Relaxed structures from a DFT study of an O vacancy near the interface of amorphous HfO2 on monolayer MoS2

They can include metastable forms and reference structures, such as a clean host or a free molecule. Learned potentials proposed many of the starting structures, and made any amorphous part.

A periodic cell (H8Hf46Mo16O95S32, charge +2), relaxed in r2SCAN+rVV10:
197
Lattice="12.6898 0 0 0 10.9897 0 0 0 19.6023" pbc="T T T"
S 1.584 1.607 1.496
S 4.73 1.612 1.532
S 7.887 1.601 1.499
S 11.091 1.608 1.483
S 6.317 4.343 1.528
S 9.501 4.322 1.506
S 12.687 4.336 1.487
S 3.166 4.356 1.542
S 1.585 7.088 1.495
S 7.89 7.092 1.503
S 11.084 7.072 1.464
S 0.006 9.842 1.456
S 3.172 9.856 1.507
S 6.321 9.866 1.538
S 9.501 9.862 1.474
S 4.73 7.121 1.552
Mo 9.5 0.696 3.035
Mo 12.671 0.679 3.03
Mo 9.491 6.171 3.034
Mo 12.677 6.174 3.036
Mo 1.575 8.925 3.041
Mo 11.101 8.923 3.003
Mo 3.146 0.69 3.076
Mo 6.322 0.696 3.089
Mo 1.568 3.432 3.07
Mo 4.74 3.434 3.095
Mo 7.913 3.429 3.062
Mo 11.096 3.427 3.055
Mo 3.155 6.185 3.091
Mo 6.325 6.184 3.08
Mo 4.744 8.944 3.091
Mo 7.916 8.931 3.053
S 1.532 1.592 4.6
S 7.925 1.606 4.626
S 11.084 1.588 4.597
S 6.339 4.35 4.631
S 9.507 4.348 4.613
S 12.667 4.358 4.613
S 1.555 7.101 4.616
S 4.749 7.107 4.643
S 7.928 7.102 4.611
S 11.07 7.095 4.552
S 3.134 9.846 4.628
S 6.346 9.846 4.644
S 9.527 9.835 4.566
S 12.673 9.828 4.573
S 4.727 1.601 4.651
S 3.152 4.349 4.657
H 9.494 10.611 6.667
H 11.497 7.356 6.756
H 6.331 5.181 7.236
H 9.22 3.127 7.252
O 12.3 7.474 7.286
O 2.305 1.73 7.381
O 12.034 2.74 7.4
O 6.833 5.99 7.424
O 9.33 0.084 7.505
O 3.656 6.545 7.496
O 11.916 10.741 7.452
O 1.583 4.704 7.659
O 4.376 9.622 7.734
O 5.336 3.761 7.872
O 1.973 9.718 7.989
O 5.325 0.944 8.189
Hf 11.023 1.308 8.21
O 9.094 2.789 8.156
Hf 3.575 4.715 8.239
Hf 3.278 0.353 8.284
O 10.97 5.202 8.273
Hf 0.026 9.23 8.333
Hf 1.026 2.838 8.432
O 7.611 8.787 8.431
Hf 0.119 5.83 8.603
Hf 3.278 8.082 8.606
Hf 6.615 2.537 8.693
Hf 6.029 10.001 8.765
Hf 7.083 6.852 9.115
O 1.33 7.469 9.1
O 10.729 8.739 9.318
Hf 9.14 9.917 9.26
O 0.093 1.382 9.539
Hf 9.622 4.603 9.524
O 8.991 6.589 9.522
O 5.297 7.91 9.472
O 7.461 0.417 9.582
O 2.898 3.176 9.564
O 7.556 4.228 9.684
O 10.183 0.514 9.979
O 0.452 4.253 9.951
O 3.537 5.63 10.045
O 2.888 0.231 10.251
O 0.387 9.727 10.28
O 5.79 2.538 10.506
O 12.196 6.615 10.487
O 10.832 3.246 10.585
O 5.422 10.376 10.583
O 3.087 8.301 10.756
O 6.529 6.171 11.037
Hf 10.235 7.465 11.004
O 8.622 9.03 11.056
Hf 0.948 0.557 11.181
Hf 0.857 8.015 11.194
O 10.228 5.449 11.339
Hf 4.618 6.82 11.326
Hf 6.532 0.923 11.442
Hf 2.842 3.965 11.431
O 8.195 2.244 11.537
Hf 10.185 1.707 11.558
Hf 6.785 4.134 11.644
Hf 12.123 4.732 11.711
Hf 3.836 10.035 11.816
O 1.453 5.318 12.043
O 1.717 2.268 12.084
O 4.762 4.483 12.051
O 11.624 8.328 12.196
O 11.955 0.757 12.328
O 5.169 8.536 12.498
O 1.904 10.188 12.456
O 4.801 0.57 12.754
O 8.258 4.605 13.011
O 9.22 7.361 13.02
Hf 8.189 9.219 13.022
O 7.297 0.029 13.125
O 3.617 6.597 13.063
O 1.414 7.818 13.057
O 12.178 3.494 13.339
O 6.337 2.837 13.391
O 9.801 1.624 13.512
O 12.053 6.058 13.55
O 9.907 9.837 13.562
O 2.89 3.852 13.689
O 5.972 5.841 14.037
Hf 1.839 6.014 14.015
Hf 11.035 7.838 14.149
Hf 1.265 2.55 14.153
Hf 11.2 0.277 14.259
Hf 8.431 2.938 14.29
Hf 4.799 4.138 14.394
Hf 7.985 6.194 14.399
Hf 4.895 7.594 14.36
Hf 1.546 9.386 14.403
Hf 5.847 0.797 14.528
O 7.075 8.227 14.471
O 1.574 0.492 14.661
O 12.201 9.471 14.676
O 3.53 9.124 14.794
Hf 11.482 4.696 15.122
O 9.899 6.055 15.144
O 4.574 2.178 15.213
O 0.897 4.499 15.251
O 12.358 1.772 15.396
O 3.54 5.804 15.363
O 1.441 7.467 15.382
O 7.434 1.664 15.54
O 10.049 3.248 15.516
O 7.693 4.448 15.48
O 5.664 10.232 15.704
O 10.115 0.481 15.88
O 9.788 8.631 15.883
O 2.155 2.52 16.138
O 11.906 6.683 16.152
O 5.142 7.712 16.377
O 5.244 4.287 16.509
O 7.753 6.813 16.478
O 1.581 9.627 16.628
Hf 7.01 8.773 16.676
Hf 1.184 0.681 16.753
Hf 3.822 9.462 16.866
Hf 11.116 2.066 17.08
O 11.757 4.13 17.116
Hf 10.088 7.036 17.094
Hf 4.141 2.371 17.176
Hf 0.744 7.711 17.209
O 8.008 10.434 17.168
Hf 1.139 3.94 17.279
Hf 7.137 4.952 17.33
O 12.008 0.061 17.421
O 3.236 0.458 17.367
Hf 3.722 5.965 17.363
Hf 10.178 10.123 17.413
Hf 7.674 1.444 17.541
O 1.514 5.901 17.745
O 2.986 7.864 17.796
O 11.511 8.366 17.934
O 5.739 1.51 17.969
O 0.405 2.201 18.026
O 3.156 3.994 18.004
O 7.846 3.335 18.095
O 9.678 1.162 18.243
O 9.077 5.599 18.222
O 8.835 8.412 18.248
O 5.56 9.328 18.174
O 5.554 5.913 18.451
H 9.46 4.85 18.697
H 5.764 10.144 18.653
H 5.671 6.574 19.15
H 8.689 8.142 19.164

A periodic cell (H8Hf46Mo16O95S32), relaxed in r2SCAN+rVV10:
197
Lattice="12.6898 0 0 0 10.9897 0 0 0 19.6023" pbc="T T T"
S 7.65 1.417 1.339
S 1.395 1.394 1.528
S 4.538 1.41 1.544
S 6.124 4.14 1.52
S 9.328 4.108 1.506
S 12.491 4.106 1.524
S 10.914 6.848 1.457
S 1.397 6.87 1.516
S 7.722 6.904 1.476
S 12.544 9.627 1.482
S 2.995 9.655 1.522
S 6.144 9.674 1.535
S 9.358 9.695 1.511
S 10.887 1.354 1.57
S 2.958 4.136 1.563
S 4.532 6.921 1.551
Mo 9.104 0.599 3.047
Mo 7.716 3.153 3.044
Mo 9.302 5.977 3.029
Mo 7.742 8.731 3.037
Mo 10.981 8.671 3.014
Mo 12.54 0.425 3.075
Mo 2.958 0.483 3.101
Mo 6.196 0.544 3.075
Mo 1.376 3.214 3.113
Mo 4.55 3.237 3.101
Mo 10.901 3.215 3.092
Mo 2.971 5.971 3.1
Mo 6.153 5.998 3.057
Mo 12.484 5.954 3.06
Mo 1.412 8.705 3.062
Mo 4.562 8.749 3.092
S 9.354 9.662 4.521
S 10.837 1.336 4.629
S 4.568 1.399 4.648
S 9.291 4.144 4.616
S 12.469 4.146 4.644
S 6.171 4.157 4.611
S 1.38 6.879 4.634
S 4.582 6.903 4.632
S 7.748 6.916 4.592
S 10.879 6.872 4.585
S 2.977 9.63 4.646
S 12.519 9.586 4.594
S 6.182 9.66 4.637
S 1.362 1.373 4.654
S 2.98 4.147 4.674
S 7.672 1.455 4.753
H 8.845 10.161 6.617
H 11.385 7.343 6.744
H 6.255 5.569 7.036
H 9.015 3.473 7.107
O 2.498 1.996 7.347
O 11.909 10.648 7.316
Hf 10.7 1.156 7.398
O 12.015 2.562 7.422
O 12.127 7.458 7.362
O 9.118 10.708 7.37
O 6.696 6.273 7.519
O 1.582 4.723 7.642
O 3.647 6.557 7.625
O 5.282 3.692 7.814
O 1.799 9.593 7.83
O 8.921 2.971 7.941
O 4.246 9.982 7.906
Hf 2.691 0.332 8.312
Hf 3.583 4.657 8.277
O 11.003 4.981 8.298
Hf 0.995 2.866 8.389
Hf 12.556 9.199 8.404
O 7.598 8.862 8.468
Hf 0.081 5.797 8.552
Hf 3.221 8.153 8.589
O 6.875 0.806 8.689
Hf 6.787 2.834 8.698
Hf 5.998 9.997 8.786
O 1.319 7.425 9.078
O 10.329 0.719 9.345
O 0.928 1.04 9.279
Hf 7.198 6.891 9.258
Hf 9.126 9.973 9.346
O 9.16 6.481 9.388
O 10.711 8.835 9.436
O 5.283 8.016 9.479
O 2.888 3.24 9.631
Hf 9.627 4.454 9.569
O 7.46 4.611 9.601
O 0.486 4.218 9.918
O 3.719 5.552 10.148
O 3.13 0.217 10.261
O 0.483 9.657 10.331
O 12.136 6.539 10.41
O 5.862 2.64 10.473
O 10.996 3.197 10.597
O 3.065 8.327 10.706
O 5.789 10.499 10.675
O 8.359 2.613 10.808
O 8.442 8.528 10.851
Hf 10.183 7.35 10.993
O 8.585 10.988 11.109
Hf 1.078 0.529 11.222
Hf 10.135 1.555 11.22
O 6.473 6.277 11.162
Hf 0.857 7.877 11.173
Hf 4.582 7 11.302
O 10.214 5.352 11.401
Hf 6.834 1.107 11.489
Hf 2.908 4.042 11.471
Hf 6.792 4.213 11.616
Hf 12.144 4.677 11.649
Hf 4.015 10.241 11.801
O 1.464 5.504 11.928
O 11.933 0.769 12.081
O 1.744 2.314 12.09
O 11.641 8.268 12.11
O 4.843 4.281 12.304
O 5.188 8.658 12.468
O 2.1 10.336 12.494
Hf 8.185 9.329 12.738
O 4.807 0.753 12.772
O 6.832 2.521 13.046
O 8.193 4.707 13.028
O 9.262 7.435 13.001
O 1.515 7.954 13.015
O 3.718 6.587 13.111
O 9.711 1.746 13.201
O 7.188 10.963 13.248
O 12.285 3.611 13.364
O 9.915 9.895 13.389
O 12.172 6.196 13.641
O 2.729 4.087 13.676
Hf 1.745 6.132 13.993
Hf 11.108 0.431 14.077
Hf 11.033 7.998 14.06
Hf 1.296 2.638 14.155
O 5.99 5.989 14.17
Hf 8.502 3.055 14.317
Hf 4.99 7.789 14.333
Hf 8.028 6.333 14.394
O 7.142 8.353 14.365
Hf 1.571 9.511 14.385
Hf 5.905 0.943 14.505
Hf 4.598 4.518 14.465
O 12.216 9.682 14.469
O 1.716 0.597 14.655
O 3.526 9.152 14.821
O 4.699 2.507 15.089
O 9.969 6.206 15.127
Hf 11.537 4.834 15.177
O 12.409 1.785 15.305
O 0.906 4.625 15.327
O 10.176 3.298 15.418
O 1.287 7.597 15.359
O 7.774 4.579 15.499
O 3.406 5.915 15.454
O 7.469 1.839 15.574
O 10.135 0.576 15.745
O 5.645 10.345 15.654
O 9.921 8.749 15.813
O 2.205 2.651 16.106
O 5.207 7.842 16.343
O 11.949 6.593 16.416
O 5.243 4.531 16.548
O 7.826 6.976 16.451
Hf 7.041 8.925 16.62
O 1.593 9.723 16.614
Hf 1.234 0.766 16.707
Hf 3.859 9.571 16.848
Hf 11.184 2.125 17.015
Hf 4.173 2.516 17.086
O 11.784 4.128 17.14
Hf 10.13 7.167 17.105
O 8.035 10.583 17.072
O 12.028 0.16 17.348
O 3.289 0.575 17.278
Hf 1.172 4.038 17.306
Hf 7.178 5.111 17.332
Hf 0.774 7.787 17.251
Hf 10.211 10.24 17.316
Hf 3.759 6.05 17.446
Hf 7.679 1.572 17.6
O 1.582 5.984 17.823
O 3.013 7.969 17.768
O 5.722 1.636 17.891
O 11.549 8.528 17.9
O 0.484 2.249 17.983
O 3.2 4.066 18.022
O 9.719 1.282 18.144
O 7.824 3.471 18.092
O 5.609 9.438 18.13
O 9.127 5.703 18.193
O 8.883 8.58 18.195
O 5.633 6.092 18.469
H 9.492 4.998 18.746
H 5.799 10.169 18.735
H 5.768 6.687 19.22
H 8.813 8.559 19.163

A periodic cell (H8Hf46Mo16O95S32, charge +2), relaxed in HSE06+D3(BJ):
197
Lattice="12.6898 0 0 0 10.9897 0 0 0 19.6023" pbc="T T T"
S 1.572 1.632 1.504
S 4.723 1.638 1.538
S 7.882 1.629 1.514
S 11.081 1.636 1.498
S 3.156 4.381 1.545
S 6.311 4.369 1.54
S 9.493 4.353 1.522
S 12.675 4.364 1.5
S 1.573 7.115 1.504
S 7.886 7.119 1.519
S 11.074 7.1 1.486
S 3.161 9.882 1.514
S 6.313 9.893 1.545
S 9.491 9.887 1.494
S 12.682 9.869 1.471
S 4.725 7.145 1.556
Mo 9.492 0.722 3.031
Mo 12.663 0.707 3.022
Mo 11.087 3.455 3.048
Mo 9.483 6.199 3.034
Mo 12.669 6.201 3.03
Mo 1.565 8.952 3.029
Mo 7.906 8.958 3.046
Mo 11.091 8.951 3.003
Mo 3.137 0.717 3.061
Mo 6.313 0.722 3.076
Mo 1.559 3.458 3.056
Mo 4.73 3.461 3.079
Mo 7.904 3.456 3.056
Mo 3.146 6.211 3.072
Mo 6.316 6.21 3.07
Mo 4.734 8.969 3.074
S 11.066 7.123 4.532
S 9.516 9.864 4.543
S 12.668 9.858 4.546
S 1.529 1.62 4.57
S 4.717 1.628 4.614
S 7.914 1.631 4.596
S 11.078 1.615 4.568
S 3.141 4.376 4.615
S 6.325 4.375 4.6
S 9.499 4.373 4.588
S 12.662 4.383 4.583
S 1.55 7.128 4.581
S 4.735 7.133 4.608
S 7.915 7.129 4.586
S 3.126 9.872 4.591
S 6.332 9.873 4.609
H 11.538 7.358 6.715
H 9.477 10.606 6.662
H 9.251 3.151 7.246
H 6.332 5.177 7.257
O 12.315 7.478 7.273
O 2.3 1.74 7.391
O 12.032 2.73 7.394
O 6.862 5.967 7.433
O 11.91 10.731 7.443
O 9.326 0.071 7.501
O 3.654 6.537 7.53
O 1.581 4.71 7.677
O 4.369 9.631 7.741
O 5.33 3.77 7.901
O 1.969 9.723 7.978
O 9.124 2.798 8.137
O 5.317 0.944 8.192
Hf 11.021 1.3 8.194
Hf 3.267 0.358 8.28
Hf 3.566 4.712 8.272
O 10.964 5.228 8.277
Hf 0.026 9.23 8.326
Hf 1.013 2.846 8.436
O 7.602 8.797 8.439
Hf 0.112 5.84 8.612
Hf 3.27 8.095 8.602
Hf 6.604 2.537 8.706
Hf 6.022 10.013 8.769
Hf 7.077 6.864 9.107
O 1.323 7.486 9.104
O 10.725 8.732 9.317
Hf 9.142 9.915 9.261
O 0.087 1.383 9.538
Hf 9.63 4.605 9.528
O 8.971 6.583 9.545
O 5.293 7.912 9.468
O 7.452 0.411 9.585
O 2.871 3.179 9.584
O 7.583 4.173 9.708
O 0.406 4.257 9.938
O 10.177 0.519 9.963
O 3.539 5.602 10.085
O 2.882 0.225 10.248
O 0.378 9.736 10.272
O 5.791 2.524 10.517
O 12.214 6.621 10.501
O 10.809 3.25 10.619
O 5.419 10.372 10.588
O 3.092 8.3 10.745
O 6.505 6.139 11.002
Hf 10.245 7.466 11.002
O 8.64 9.036 11.064
Hf 0.944 0.557 11.177
Hf 0.856 8.037 11.198
O 10.242 5.46 11.334
Hf 4.617 6.827 11.321
Hf 6.531 0.91 11.455
Hf 2.867 3.942 11.463
Hf 10.179 1.694 11.56
O 8.188 2.214 11.558
Hf 6.795 4.11 11.655
Hf 12.126 4.73 11.721
Hf 3.833 10.035 11.813
O 1.727 2.247 12.099
O 4.782 4.437 12.087
O 1.456 5.267 12.06
O 11.629 8.321 12.201
O 11.948 0.75 12.32
O 1.894 10.166 12.442
O 5.147 8.525 12.5
O 4.806 0.555 12.761
O 8.26 4.592 13.022
O 9.225 7.357 13.026
O 1.432 7.799 13.049
Hf 8.205 9.208 13.03
O 7.29 0.003 13.13
O 3.625 6.567 13.053
O 12.186 3.491 13.348
O 6.354 2.812 13.405
O 9.806 1.614 13.512
O 12.058 6.051 13.558
O 9.915 9.825 13.57
O 2.899 3.834 13.703
O 5.981 5.836 14.038
Hf 1.844 5.999 14.011
Hf 11.039 7.831 14.149
Hf 1.268 2.54 14.157
Hf 11.206 0.269 14.253
Hf 8.441 2.928 14.304
Hf 4.809 4.133 14.394
Hf 7.992 6.184 14.41
Hf 4.892 7.575 14.358
Hf 1.549 9.369 14.4
Hf 5.857 0.79 14.532
O 7.08 8.216 14.468
O 1.571 0.472 14.658
O 12.209 9.463 14.662
O 3.532 9.108 14.797
Hf 11.494 4.69 15.127
O 9.908 6.055 15.147
O 4.592 2.176 15.221
O 0.906 4.483 15.252
O 12.367 1.753 15.394
O 3.55 5.805 15.355
O 1.428 7.455 15.372
O 7.444 1.65 15.547
O 10.062 3.241 15.513
O 7.697 4.443 15.488
O 5.667 10.225 15.711
O 10.133 0.467 15.879
O 9.816 8.618 15.888
O 2.156 2.498 16.137
O 11.913 6.648 16.175
O 5.144 7.711 16.37
O 5.242 4.294 16.513
O 7.754 6.81 16.482
O 1.588 9.609 16.623
Hf 1.19 0.662 16.747
Hf 7.003 8.769 16.676
Hf 3.824 9.443 16.865
Hf 11.13 2.046 17.077
O 11.771 4.098 17.113
Hf 10.101 7.029 17.102
Hf 4.144 2.35 17.177
Hf 0.755 7.688 17.206
O 8.013 10.42 17.173
Hf 1.145 3.918 17.277
Hf 7.139 4.946 17.337
O 12.013 0.051 17.426
O 3.236 0.442 17.365
Hf 3.726 5.939 17.36
Hf 10.187 10.114 17.408
Hf 7.676 1.433 17.549
O 1.53 5.877 17.741
O 2.986 7.842 17.786
O 11.529 8.348 17.934
O 5.741 1.503 17.97
O 0.417 2.179 18.02
O 3.159 3.972 17.997
O 7.833 3.325 18.096
O 9.681 1.152 18.233
O 9.08 5.588 18.221
O 5.561 9.306 18.176
O 8.861 8.409 18.254
O 5.55 5.904 18.458
H 9.453 4.851 18.711
H 5.762 10.103 18.677
H 5.653 6.542 19.172
H 8.714 8.158 19.171

A periodic cell (H8Hf46Mo16O95S32, charge +2), relaxed in HSE06+D3(BJ):
197
Lattice="12.6898 0 0 0 10.9897 0 0 0 19.6023" pbc="T T T"
S 7.68 1.436 1.527
S 6.091 4.171 1.539
S 9.293 4.169 1.55
S 1.349 6.928 1.537
S 7.684 6.929 1.514
S 10.874 6.917 1.519
S 2.933 9.695 1.541
S 6.091 9.695 1.549
S 9.287 9.703 1.531
S 12.469 9.697 1.526
S 1.34 1.435 1.566
S 4.493 1.441 1.551
S 10.875 1.45 1.575
S 2.918 4.175 1.571
S 12.457 4.171 1.557
S 4.497 6.946 1.552
Mo 7.682 8.762 3.048
Mo 10.883 8.758 3.043
Mo 2.923 0.522 3.1
Mo 6.094 0.527 3.077
Mo 9.265 0.531 3.075
Mo 12.45 0.513 3.102
Mo 1.342 3.262 3.112
Mo 4.514 3.267 3.092
Mo 7.686 3.268 3.065
Mo 10.867 3.278 3.108
Mo 2.93 6.016 3.087
Mo 6.102 6.017 3.062
Mo 9.271 6.018 3.056
Mo 12.456 6.013 3.076
Mo 1.352 8.761 3.069
Mo 4.516 8.772 3.081
S 1.331 1.422 4.636
S 4.516 1.436 4.63
S 7.671 1.442 4.604
S 10.834 1.433 4.644
S 2.943 4.191 4.64
S 6.109 4.193 4.606
S 9.259 4.202 4.613
S 12.451 4.203 4.636
S 1.351 6.934 4.615
S 4.53 6.935 4.607
S 7.687 6.942 4.585
S 10.851 6.934 4.583
S 2.928 9.669 4.622
S 6.112 9.679 4.614
S 9.28 9.65 4.552
S 12.457 9.653 4.599
H 9.013 10.222 6.557
H 11.432 7.478 6.849
H 8.663 3.275 6.954
O 2.473 2.071 7.289
H 6.369 5.228 7.345
O 12.249 7.603 7.341
O 9.017 10.832 7.306
O 6.955 5.998 7.45
O 11.745 10.79 7.396
O 11.904 2.688 7.546
Hf 10.559 1.331 7.581
O 8.634 2.602 7.648
O 3.655 6.606 7.568
O 1.555 4.803 7.669
O 4.283 9.804 7.839
O 5.371 3.893 7.915
O 1.907 9.844 7.945
O 5.249 1.056 8.294
Hf 3.558 4.738 8.254
O 10.97 5.294 8.301
Hf 3.075 0.539 8.367
Hf 0.997 2.903 8.387
Hf 12.677 9.389 8.361
O 7.569 8.908 8.492
Hf 0.129 5.933 8.624
Hf 3.266 8.19 8.606
Hf 6.607 2.57 8.661
Hf 5.971 10.144 8.813
Hf 7.085 6.984 9.084
O 1.337 7.587 9.083
O 1.044 1.151 9.326
Hf 9.114 10.043 9.254
O 5.284 7.957 9.45
O 10.73 8.888 9.37
O 10.187 0.809 9.546
O 7.479 0.529 9.57
O 2.9 3.237 9.592
O 8.981 6.722 9.617
O 7.771 4.107 9.723
Hf 9.691 4.793 9.659
O 0.393 4.283 9.917
O 3.562 5.618 10.086
O 0.419 9.781 10.321
O 3.148 0.159 10.382
O 12.282 6.699 10.515
O 5.859 2.6 10.554
O 10.835 3.366 10.738
O 5.632 10.327 10.714
O 3.138 8.303 10.771
O 6.547 6.138 10.914
Hf 10.309 7.63 11.032
O 8.725 9.233 11.107
Hf 1.165 0.557 11.208
Hf 0.951 8.088 11.2
Hf 4.663 6.824 11.306
Hf 10.243 1.697 11.418
O 10.329 5.616 11.386
Hf 6.587 0.989 11.489
Hf 2.955 3.982 11.457
O 8.264 2.218 11.617
Hf 6.862 4.151 11.632
Hf 12.203 4.798 11.754
Hf 3.978 10.016 11.889
O 12.007 0.786 12.137
O 1.839 2.279 12.133
O 4.856 4.522 12.086
O 1.532 5.297 12.052
O 11.706 8.397 12.229
O 5.281 8.482 12.508
O 2.01 10.158 12.472
O 4.885 0.591 12.809
O 8.344 4.646 12.985
O 9.29 7.451 13.028
O 3.688 6.609 13.062
O 1.479 7.823 13.071
Hf 8.272 9.304 13.077
O 7.371 0.094 13.185
O 9.966 1.697 13.411
O 6.42 2.879 13.397
O 12.326 3.552 13.37
O 12.149 6.101 13.576
O 10.002 9.906 13.577
O 2.994 3.9 13.719
O 6.079 5.874 14.037
Hf 1.925 6.037 14.015
Hf 11.322 0.356 14.168
Hf 1.386 2.602 14.173
Hf 8.547 2.956 14.228
Hf 11.123 7.894 14.156
Hf 4.909 4.176 14.396
Hf 8.089 6.227 14.397
Hf 4.969 7.583 14.37
Hf 1.63 9.395 14.415
O 7.163 8.27 14.502
O 1.661 0.513 14.649
Hf 5.939 0.837 14.564
O 12.294 9.53 14.652
O 3.627 9.143 14.777
Hf 11.59 4.731 15.13
O 10.005 6.102 15.134
O 4.674 2.232 15.232
O 1.008 4.536 15.282
O 12.474 1.802 15.378
O 3.65 5.868 15.368
O 1.515 7.488 15.394
O 7.55 1.715 15.525
O 10.159 3.275 15.465
O 7.81 4.473 15.454
O 5.733 10.269 15.725
O 10.261 0.511 15.812
O 9.918 8.647 15.863
O 2.256 2.542 16.154
O 12.004 6.669 16.209
O 5.229 7.746 16.391
O 5.346 4.338 16.511
O 7.855 6.841 16.478
O 1.678 9.649 16.625
Hf 1.28 0.704 16.74
Hf 7.085 8.8 16.677
Hf 3.911 9.487 16.857
Hf 11.224 2.082 17.043
O 11.854 4.125 17.112
Hf 10.188 7.062 17.101
O 8.112 10.461 17.1
Hf 4.234 2.395 17.186
Hf 0.844 7.723 17.223
Hf 1.238 3.964 17.29
Hf 7.244 4.97 17.305
Hf 10.287 10.156 17.341
O 12.104 0.097 17.413
O 3.326 0.484 17.366
Hf 3.83 5.996 17.374
Hf 7.772 1.471 17.519
O 1.623 5.919 17.771
O 3.075 7.889 17.799
O 11.605 8.396 17.931
O 5.837 1.525 17.959
O 0.508 2.218 18.017
O 3.263 4.024 18.004
O 7.93 3.354 18.088
O 9.768 1.178 18.187
O 9.184 5.612 18.219
O 8.934 8.457 18.227
O 5.644 9.396 18.17
O 5.673 5.934 18.456
H 5.825 10.252 18.576
H 9.556 4.857 18.681
H 5.815 6.555 19.175
H 8.821 8.281 19.163
